Relaxed structures: P21/c Pd7Se2(001) on Pnma TiSi(001)

4 cells of Pd7Se2(001) on 5 of TiSi(001), with [1-10] along [1-10]; the film is strained by +3.5% and −4.7% in the plane and +1.5% along its normal. The learned potential PET-MAD placed the film on the substrate, for up to three pairs of terminations. DFT then relaxed up to 6 Å on each side of the interface, with the rest of the substrate held and the rest of the film rigid, and the same atoms of each slab alone.

The interface (84 Pd, 24 Se, 50 Si and 50 Ti atoms), relaxed in r2SCAN+rVV10:
208
Lattice="3.6269 6.4998 0 -14.5077 6.4998 0 0 0 40.32" pbc="T T F"
Si -11.789 6.716 7.241
Si -8.162 6.716 7.241
Si -4.535 6.716 7.241
Si -0.908 6.716 7.241
Si 2.719 6.716 7.241
Ti -2.723 1.908 7.339
Ti 0.904 1.908 7.339
Ti -9.977 8.408 7.339
Ti -6.35 8.408 7.339
Ti -2.723 8.408 7.339
Si -4.536 3.554 8.166
Si -0.909 3.554 8.166
Si -11.79 10.054 8.166
Si -8.163 10.054 8.166
Si -4.536 10.054 8.166
Ti -9.976 5.382 8.401
Ti -6.349 5.382 8.401
Ti -2.722 5.382 8.401
Ti 0.905 5.382 8.401
Ti -9.976 11.882 8.401
Ti -0.908 1.163 9.689
Si -6.348 2.981 9.724
Si -2.721 2.981 9.724
Si 0.906 2.981 9.724
Ti -11.789 7.663 9.689
Ti -8.162 7.663 9.689
Ti -4.535 7.663 9.689
Ti -0.908 7.663 9.689
Si -9.975 9.481 9.724
Si -6.348 9.481 9.724
Ti -8.161 4.403 10.849
Ti -4.534 4.403 10.849
Ti -0.907 4.403 10.849
Si -13.602 6.213 10.8
Si -9.975 6.213 10.8
Si -6.348 6.214 10.8
Si -2.721 6.213 10.8
Si 0.906 6.213 10.8
Ti -11.788 10.903 10.849
Ti -8.161 10.903 10.849
Ti -2.72 2.107 12.136
Ti 0.907 2.107 12.136
Ti -9.974 8.607 12.136
Ti -6.347 8.607 12.136
Ti -2.72 8.607 12.136
Si -11.787 6.786 12.219
Si -8.161 6.786 12.219
Si -4.534 6.786 12.219
Si -0.907 6.786 12.219
Si 2.72 6.786 12.219
Si -4.534 3.536 13.269
Si -0.907 3.536 13.269
Ti -9.973 5.347 13.337
Ti -6.346 5.344 13.341
Ti -2.719 5.341 13.336
Ti 0.908 5.342 13.336
Si -11.787 10.036 13.269
Si -8.161 10.036 13.269
Si -4.534 10.036 13.269
Ti -9.972 11.839 13.332
Ti -0.896 1.143 14.626
Ti -11.782 7.64 14.627
Ti -8.16 7.648 14.639
Ti -4.545 7.646 14.619
Ti -0.898 7.633 14.623
Si -6.346 2.952 14.71
Si -2.718 2.958 14.718
Si 0.914 2.964 14.702
Si -9.972 9.457 14.721
Si -6.351 9.475 14.694
Si -13.596 6.171 15.732
Si -9.966 6.188 15.748
Si -6.357 6.189 15.745
Si -2.725 6.177 15.737
Si 0.934 6.17 15.736
Ti -4.544 4.341 15.92
Ti -0.895 4.343 15.916
Ti -8.157 4.366 15.88
Ti -11.776 10.819 15.949
Ti -8.167 10.85 15.909
Ti -2.647 2.106 17.118
Ti 0.923 2.129 17.098
Si -0.892 6.728 17.062
Si 2.751 6.748 17.111
Si -11.788 6.758 17.088
Si -8.156 6.753 17.14
Si -4.55 6.77 17.083
Ti -2.782 8.606 17.123
Ti -6.363 8.676 17.086
Ti -9.955 8.624 17.155
Si -4.544 3.377 18.326
Ti -6.307 5.339 18.346
Ti -10.029 5.388 18.343
Ti -2.762 5.388 18.342
Ti 0.969 5.378 18.332
Ti -9.956 11.814 18.322
Si -0.821 3.483 18.434
Si -4.59 10.055 18.376
Si -11.817 9.955 18.523
Si -8.102 9.984 18.493
Pd -0.603 1.072 19.24
Pd -12.057 7.509 19.235
Pd -0.942 7.549 19.156
Pd -4.81 7.727 19.166
Pd -7.888 7.611 19.259
Pd -2.714 3.019 19.833
Pd -6.384 2.946 19.863
Pd -9.983 9.281 19.921
Pd 0.945 3.101 20.176
Pd -1.001 4.995 20.313
Pd -8.172 4.991 20.398
Se -4.599 5.198 20.364
Pd -11.49 11.516 20.45
Pd -8.384 11.419 20.545
Se 1.089 6.623 20.629
Se -10.138 6.7 20.628
Pd -2.913 6.793 21.046
Se -5.878 9.346 21.12
Pd -6.198 6.914 21.415
Pd -4.337 2.12 21.695
Pd -13.465 7.104 21.685
Pd -8.093 8.918 22.016
Pd -5.999 4.249 22.23
Se -0.16 2.563 22.54
Pd -2.291 4.006 22.58
Pd -0.224 6.055 22.619
Se -9.723 10.705 22.72
Pd -4.235 8.772 22.797
Pd 2.785 5.518 23.106
Se -7.783 5.783 23.127
Pd -9.879 7.075 23.06
Se -2.23 7.441 23.306
Pd -11.781 9.052 23.306
Pd -6.319 10.675 23.392
Pd -4.286 5.974 23.496
Pd -2.277 1.481 23.628
Pd -12.176 5.899 24.078
Pd -6.612 7.654 24.135
Pd -4.723 2.808 24.243
Pd 0.605 4.146 24.203
Pd 0.305 1.214 24.626
Pd -8.948 9.315 24.725
Pd -7.033 4.297 24.872
Pd -1.569 5.848 24.96
Se -3.648 4.546 25.345
Se 1.793 6.171 25.345
Se -10.902 7.796 25.345
Se -5.461 9.421 25.345
Pd -1.579 3.157 25.659
Pd -8.833 6.407 25.659
Pd -3.392 8.032 25.659
Pd -10.646 11.281 25.659
Pd -5.428 6.114 26.166
Pd 0.013 7.739 26.166
Pd -12.681 9.364 26.166
Pd -7.241 10.989 26.166
Pd -5.224 3.469 26.966
Pd 0.216 5.094 26.966
Pd -12.478 6.719 26.966
Pd -7.038 8.344 26.966
Pd -0.883 0.632 27.474
Pd -8.136 3.882 27.474
Pd -2.696 5.507 27.474
Pd -9.95 8.757 27.474
Se -0.129 2.901 27.867
Se -7.383 6.151 27.867
Se -1.942 7.776 27.867
Se -9.196 11.026 27.867
Pd -2.85 2.993 28.329
Pd -10.104 6.243 28.329
Pd -4.663 7.868 28.329
Pd -11.917 11.118 28.329
Pd -5.3 5.366 29.023
Pd 0.14 6.991 29.023
Pd -12.554 8.616 29.023
Pd -7.114 10.241 29.023
Pd -6.285 2.869 29.499
Pd -0.844 4.494 29.499
Pd -13.538 6.119 29.499
Pd -8.098 7.744 29.499
Pd -0.845 1.694 30.008
Pd -8.099 4.944 30.008
Pd -2.658 6.569 30.008
Pd -9.912 9.819 30.008
Se -3.631 4.193 30.405
Se 1.809 5.818 30.405
Se -10.885 7.443 30.405
Se -5.445 9.068 30.405
Pd -4.238 2.023 31.325
Pd 1.202 3.648 31.325
Pd -11.492 5.273 31.325
Pd -6.052 6.898 31.325
Pd -5.816 4.251 31.826
Pd -0.375 5.875 31.826
Pd -13.07 7.5 31.826
Pd -7.629 9.125 31.826
Pd -1.803 3.568 31.927
Pd -9.057 6.818 31.927
Pd -3.617 8.443 31.927
Pd -10.871 11.693 31.927
Pd -1.769 0.855 32.412
Pd -9.023 4.105 32.412
Pd -3.582 5.73 32.412
Pd -10.836 8.98 32.412
Se -0.027 2.411 33.14
Se -7.281 5.661 33.14
Se -1.84 7.286 33.14
Se -9.094 10.536 33.14

The strained slab of P21/c Pd7Se2(001) alone (84 Pd and 24 Se atoms), relaxed in r2SCAN+rVV10:
108
Lattice="3.6269 6.4998 0 -14.5077 6.4998 0 0 0 26.88" pbc="T T F"
Se -3.709 3.958 6.693
Se 1.746 5.573 6.686
Se -10.897 7.185 6.677
Se -5.476 8.819 6.685
Pd -5.968 4.802 6.883
Pd -0.511 6.407 6.885
Pd -13.158 7.992 6.893
Pd -7.739 9.642 6.888
Pd -1.318 3.796 7.631
Pd -8.536 7.03 7.635
Pd -3.102 8.67 7.632
Pd -10.383 11.904 7.635
Pd -1.366 0.958 8.079
Pd -8.628 4.204 8.089
Pd -3.191 5.839 8.088
Pd -10.428 9.072 8.08
Pd -3.902 2.283 8.4
Pd 1.537 3.895 8.391
Pd -11.167 5.533 8.398
Pd -5.722 7.167 8.406
Pd -5.713 4.304 9.418
Pd -0.273 5.93 9.424
Pd -12.995 7.556 9.438
Pd -7.55 9.178 9.43
Se -0.368 2.604 9.662
Se -7.611 5.831 9.688
Se -2.167 7.465 9.676
Se -9.437 10.718 9.675
Pd -2.473 3.983 10.135
Pd 2.962 5.603 10.136
Pd -9.72 7.223 10.134
Pd -4.274 8.853 10.135
Pd -2.4 1.272 10.694
Pd -9.666 4.508 10.695
Pd -4.221 6.142 10.698
Pd -11.472 9.387 10.691
Pd -4.82 2.609 11.265
Pd 0.618 4.229 11.264
Pd -12.075 5.855 11.263
Pd -6.633 7.484 11.264
Pd 0.231 1.134 11.885
Pd -7.022 4.391 11.871
Pd -1.58 6.015 11.873
Pd -8.837 9.261 11.88
Se -3.607 4.486 12.41
Se 1.833 6.111 12.41
Se -10.861 7.736 12.41
Se -5.421 9.361 12.41
Pd -1.538 3.097 12.724
Pd -8.792 6.347 12.724
Pd -3.352 7.972 12.724
Pd -10.606 11.222 12.724
Pd -5.387 6.054 13.231
Pd 0.053 7.679 13.231
Pd -12.641 9.304 13.231
Pd -7.2 10.929 13.231
Pd -5.184 3.41 14.032
Pd 0.257 5.035 14.032
Pd -12.438 6.659 14.032
Pd -6.997 8.284 14.032
Pd -0.842 0.572 14.54
Pd -8.096 3.822 14.54
Pd -2.656 5.447 14.54
Pd -9.909 8.697 14.54
Se -0.088 2.841 14.932
Se -7.342 6.091 14.932
Se -1.902 7.716 14.932
Se -9.156 10.966 14.932
Pd -2.809 2.933 15.395
Pd -10.063 6.183 15.395
Pd -4.623 7.808 15.395
Pd -11.877 11.058 15.395
Pd -5.26 5.306 16.089
Pd 0.181 6.931 16.089
Pd -12.513 8.556 16.089
Pd -7.073 10.181 16.089
Pd -6.244 2.809 16.564
Pd -0.804 4.434 16.564
Pd -13.498 6.059 16.564
Pd -8.058 7.684 16.564
Pd -0.804 1.634 17.074
Pd -8.058 4.884 17.074
Pd -2.618 6.509 17.074
Pd -9.872 9.759 17.074
Se -3.591 4.134 17.471
Se 1.85 5.759 17.471
Se -10.845 7.384 17.471
Se -5.404 9.008 17.471
Pd -4.198 1.963 18.391
Pd 1.243 3.588 18.391
Pd -11.452 5.213 18.391
Pd -6.011 6.838 18.391
Pd -5.775 4.191 18.892
Pd -0.335 5.816 18.892
Pd -13.029 7.441 18.892
Pd -7.589 9.066 18.892
Pd -1.763 3.508 18.993
Pd -9.017 6.758 18.993
Pd -3.576 8.383 18.993
Pd -10.83 11.633 18.993
Pd -1.729 0.795 19.477
Pd -8.982 4.045 19.477
Pd -3.542 5.67 19.477
Pd -10.796 8.92 19.477
Se 0.014 2.351 20.206
Se -7.24 5.601 20.206
Se -1.8 7.226 20.206
Se -9.053 10.476 20.206

The interface (84 Pd, 24 Se, 50 Si and 50 Ti atoms), relaxed in r2SCAN+rVV10:
208
Lattice="3.6269 6.4998 0 -14.5077 6.4998 0 0 0 40.32" pbc="T T F"
Si -11.789 6.716 7.239
Si -8.162 6.716 7.239
Si -4.535 6.716 7.239
Si -0.908 6.716 7.239
Si 2.719 6.716 7.239
Ti -2.723 1.908 7.338
Ti 0.904 1.908 7.338
Ti -9.977 8.408 7.338
Ti -6.35 8.408 7.338
Ti -2.723 8.408 7.338
Si -4.536 3.554 8.164
Si -0.909 3.554 8.164
Si -11.79 10.054 8.164
Si -8.163 10.054 8.164
Si -4.536 10.054 8.164
Ti -9.976 5.382 8.399
Ti -6.349 5.382 8.399
Ti -2.722 5.382 8.399
Ti 0.905 5.382 8.399
Ti -9.976 11.882 8.399
Ti -0.908 1.163 9.687
Si -6.348 2.981 9.722
Si -2.721 2.981 9.722
Si 0.906 2.981 9.722
Ti -11.789 7.663 9.687
Ti -8.162 7.663 9.687
Ti -4.535 7.663 9.687
Ti -0.908 7.663 9.687
Si -9.975 9.481 9.722
Si -6.348 9.481 9.722
Ti -8.161 4.403 10.847
Ti -4.534 4.403 10.847
Ti -0.907 4.403 10.847
Si -13.602 6.213 10.798
Si -9.975 6.213 10.798
Si -6.348 6.214 10.798
Si -2.721 6.213 10.798
Si 0.906 6.213 10.798
Ti -11.788 10.903 10.847
Ti -8.161 10.903 10.847
Ti -2.72 2.107 12.135
Ti 0.907 2.107 12.135
Ti -9.974 8.607 12.135
Ti -6.347 8.607 12.135
Ti -2.72 8.607 12.135
Si -11.787 6.786 12.217
Si -8.161 6.786 12.217
Si -4.534 6.786 12.217
Si -0.907 6.786 12.217
Si 2.72 6.786 12.217
Si -4.534 3.536 13.268
Si -0.907 3.536 13.268
Ti -9.97 5.34 13.331
Ti -6.346 5.347 13.335
Ti -2.716 5.346 13.347
Ti 0.905 5.345 13.345
Si -11.787 10.036 13.268
Si -8.161 10.036 13.268
Si -4.534 10.036 13.268
Ti -9.974 11.845 13.33
Ti -0.91 1.141 14.627
Ti -11.781 7.647 14.625
Ti -8.164 7.644 14.616
Ti -4.52 7.646 14.63
Ti -0.91 7.644 14.638
Si -6.343 2.973 14.701
Si -2.722 2.96 14.723
Si 0.907 2.959 14.724
Si -6.344 9.448 14.712
Si -9.975 9.475 14.683
Si -13.589 6.189 15.726
Si -9.982 6.177 15.724
Si -6.335 6.194 15.74
Si -2.706 6.18 15.756
Si 0.903 6.182 15.761
Ti -0.909 4.337 15.937
Ti -8.166 4.361 15.881
Ti -4.538 4.36 15.908
Ti -8.156 10.843 15.89
Ti -11.786 10.857 15.907
Ti -9.961 8.627 17.043
Ti 0.965 2.117 17.148
Si -11.768 6.741 17.123
Si -8.171 6.748 17.068
Si -4.517 6.765 17.116
Si 2.734 6.772 17.091
Ti -6.365 8.61 17.146
Ti -2.701 8.639 17.091
Ti -2.768 2.132 17.153
Si -0.899 6.743 17.152
Ti -9.956 5.274 18.296
Ti -2.732 5.341 18.345
Ti -6.372 5.408 18.337
Ti -9.974 11.862 18.277
Si -0.908 3.432 18.402
Ti 0.977 5.316 18.352
Si -8.263 9.929 18.431
Si -11.655 9.962 18.445
Si -4.464 9.957 18.384
Si -4.609 3.506 18.47
Pd -1.149 1.022 19.227
Pd -8.43 7.527 19.224
Pd -11.422 7.645 19.225
Pd -4.437 7.585 19.257
Pd -1.014 7.71 19.25
Pd -6.346 9.457 19.841
Pd 0.926 2.992 19.853
Pd -2.695 3.115 20
Pd -8.127 11.377 20.333
Pd -7.979 4.888 20.351
Pd -4.822 4.987 20.37
Se -13.503 6.661 20.528
Pd -11.516 11.192 20.552
Se -1.864 5.68 20.709
Pd 0.601 6.065 20.838
Se -3.356 9.031 21.058
Pd -6.553 7.096 21.216
Se -8.897 7.999 21.578
Pd -4.681 2.538 21.83
Pd -0.679 3.723 21.919
Pd -11.137 7.072 21.93
Pd -0.817 0.947 21.98
Se 1.667 3.409 22.38
Pd -5.247 9.493 22.492
Se -7.062 11.094 22.577
Pd -3.027 4.715 22.699
Se -5.116 5.968 22.753
Pd -10.519 9.493 22.778
Pd -9.628 11.924 22.785
Pd -8.497 5.896 22.947
Se 0.661 7.729 22.953
Pd -3.022 7.576 23.171
Pd -6.35 4.186 23.739
Pd -13.333 7.954 23.748
Pd -7.941 9.144 23.745
Pd -0.654 5.873 23.776
Pd -3.964 2.791 24.544
Pd -11.12 6.001 24.542
Pd -5.718 7.567 24.495
Pd 1.633 4.382 24.587
Se -10.838 12.396 24.906
Se -1.84 4.126 24.994
Se -9.116 7.399 25.06
Se -3.722 8.993 25.087
Pd -3.948 5.54 25.3
Pd 1.492 7.165 25.3
Pd -11.202 8.79 25.3
Pd -5.761 10.415 25.3
Pd -0.099 2.583 25.807
Pd -7.353 5.833 25.807
Pd -1.913 7.458 25.807
Pd -9.167 10.707 25.807
Pd -5.743 3.602 26.608
Pd -0.303 5.227 26.608
Pd -12.997 6.852 26.608
Pd -7.557 8.477 26.608
Pd -2.831 3.19 27.116
Pd 2.61 4.815 27.116
Pd -10.085 6.44 27.116
Pd -4.644 8.065 27.116
Se -5.398 5.795 27.508
Se 0.042 7.42 27.508
Se -12.652 9.045 27.508
Se -7.212 10.67 27.508
Pd -1.019 0.951 27.893
Pd -8.273 4.2 27.893
Pd -2.832 5.825 27.893
Pd -10.086 9.075 27.893
Pd -0.309 3.415 28.617
Pd -7.563 6.665 28.617
Pd -2.122 8.29 28.617
Pd -9.376 11.54 28.617
Pd -4.659 4.18 29.152
Pd 0.781 5.805 29.152
Pd -11.913 7.43 29.152
Pd -6.473 9.055 29.152
Pd -2.963 2.067 29.729
Pd -10.216 5.317 29.729
Pd -4.776 6.942 29.729
Pd -12.03 10.192 29.729
Se -2.108 4.398 30.016
Se 3.332 6.023 30.016
Se -9.362 7.648 30.016
Se -3.922 9.273 30.016
Pd 0.384 1.768 30.624
Pd -6.869 5.018 30.624
Pd -1.429 6.643 30.624
Pd -8.683 9.893 30.624
Pd -5.334 2.741 31.456
Pd 0.106 4.367 31.456
Pd -12.588 5.991 31.456
Pd -7.148 7.616 31.456
Pd -3.895 5.059 31.663
Pd 1.546 6.684 31.663
Pd -11.149 8.309 31.663
Pd -5.708 9.934 31.663
Pd -2.095 2.921 32.229
Pd -9.349 6.171 32.229
Pd -3.909 7.796 32.229
Pd -11.162 11.046 32.229
Se 1.499 2.899 32.797
Se -5.755 6.149 32.797
Se -0.314 7.774 32.797
Se -7.568 11.024 32.797
Pd 0.104 0.916 33.122
Pd -7.15 4.166 33.122
Pd -1.71 5.791 33.122
Pd -8.964 9.04 33.122

The strained slab of P21/c Pd7Se2(001) alone (84 Pd and 24 Se atoms), relaxed in r2SCAN+rVV10:
108
Lattice="3.6269 6.4998 0 -14.5077 6.4998 0 0 0 26.88" pbc="T T F"
Se -1.393 4.679 6.711
Se -14.083 6.309 6.712
Se -8.65 7.933 6.711
Se -3.215 9.553 6.71
Pd -3.837 5.092 7.283
Pd 1.61 6.722 7.281
Pd -11.093 8.346 7.285
Pd -5.66 9.965 7.287
Pd -2.319 2.897 7.962
Pd -9.574 6.148 7.96
Pd -4.137 7.77 7.962
Pd -11.384 11.025 7.961
Pd 0.207 1.737 8.14
Pd -7.057 4.978 8.14
Pd -1.615 6.606 8.139
Pd -8.862 9.859 8.14
Pd -5.193 2.936 8.603
Pd 0.253 4.566 8.604
Pd -12.443 6.188 8.609
Pd -7.009 7.807 8.609
Se -5.242 6.092 9.315
Se 0.199 7.719 9.315
Se -12.489 9.35 9.319
Se -7.05 10.973 9.32
Pd -3.134 4.853 9.878
Pd 2.308 6.482 9.877
Pd -10.383 8.104 9.878
Pd -4.945 9.725 9.879
Pd -1.086 2.801 10.383
Pd -8.346 6.043 10.386
Pd -2.903 7.671 10.383
Pd -10.156 10.923 10.384
Pd -6.085 4.358 10.9
Pd -0.645 5.984 10.899
Pd -13.339 7.612 10.899
Pd -7.898 9.236 10.9
Pd -3.922 2.567 11.345
Pd -5.737 7.441 11.346
Pd 1.518 4.197 11.35
Pd -11.178 5.821 11.35
Se -1.922 4.24 12.112
Se -9.175 7.491 12.111
Se -3.736 9.114 12.112
Se -10.989 12.366 12.111
Pd -3.957 5.569 12.399
Pd 1.483 7.194 12.399
Pd -11.211 8.819 12.399
Pd -5.771 10.444 12.399
Pd -0.108 2.612 12.906
Pd -7.362 5.861 12.906
Pd -1.922 7.486 12.906
Pd -9.176 10.736 12.906
Pd -5.752 3.631 13.707
Pd -0.312 5.256 13.707
Pd -13.006 6.881 13.707
Pd -7.566 8.506 13.707
Pd -2.84 3.219 14.214
Pd 2.601 4.843 14.214
Pd -10.094 6.468 14.214
Pd -4.653 8.093 14.214
Se -5.407 5.824 14.607
Se 0.033 7.449 14.607
Se -12.661 9.074 14.607
Se -7.221 10.699 14.607
Pd -1.028 0.979 14.992
Pd -8.282 4.229 14.992
Pd -2.841 5.854 14.992
Pd -10.095 9.104 14.992
Pd -0.318 3.444 15.716
Pd -7.572 6.694 15.716
Pd -2.131 8.319 15.716
Pd -9.385 11.569 15.716
Pd -4.668 4.209 16.251
Pd 0.772 5.834 16.251
Pd -11.922 7.459 16.251
Pd -6.482 9.084 16.251
Pd -2.972 2.096 16.827
Pd -10.225 5.346 16.827
Pd -4.785 6.971 16.827
Pd -12.039 10.221 16.827
Se -2.118 4.427 17.115
Se 3.323 6.052 17.115
Se -9.371 7.677 17.115
Se -3.931 9.302 17.115
Pd 0.375 1.797 17.722
Pd -6.879 5.047 17.722
Pd -1.438 6.672 17.722
Pd -8.692 9.921 17.722
Pd -5.343 2.77 18.555
Pd 0.097 4.395 18.555
Pd -12.597 6.02 18.555
Pd -7.157 7.645 18.555
Pd -3.904 5.088 18.762
Pd 1.536 6.713 18.762
Pd -11.158 8.338 18.762
Pd -5.717 9.963 18.762
Pd -2.104 2.95 19.328
Pd -9.358 6.2 19.328
Pd -3.918 7.825 19.328
Pd -11.172 11.075 19.328
Se 1.49 2.928 19.895
Se -5.764 6.177 19.895
Se -0.323 7.802 19.895
Se -7.577 11.052 19.895
Pd 0.095 0.945 20.22
Pd -7.159 4.194 20.22
Pd -1.719 5.819 20.22
Pd -8.973 9.069 20.22
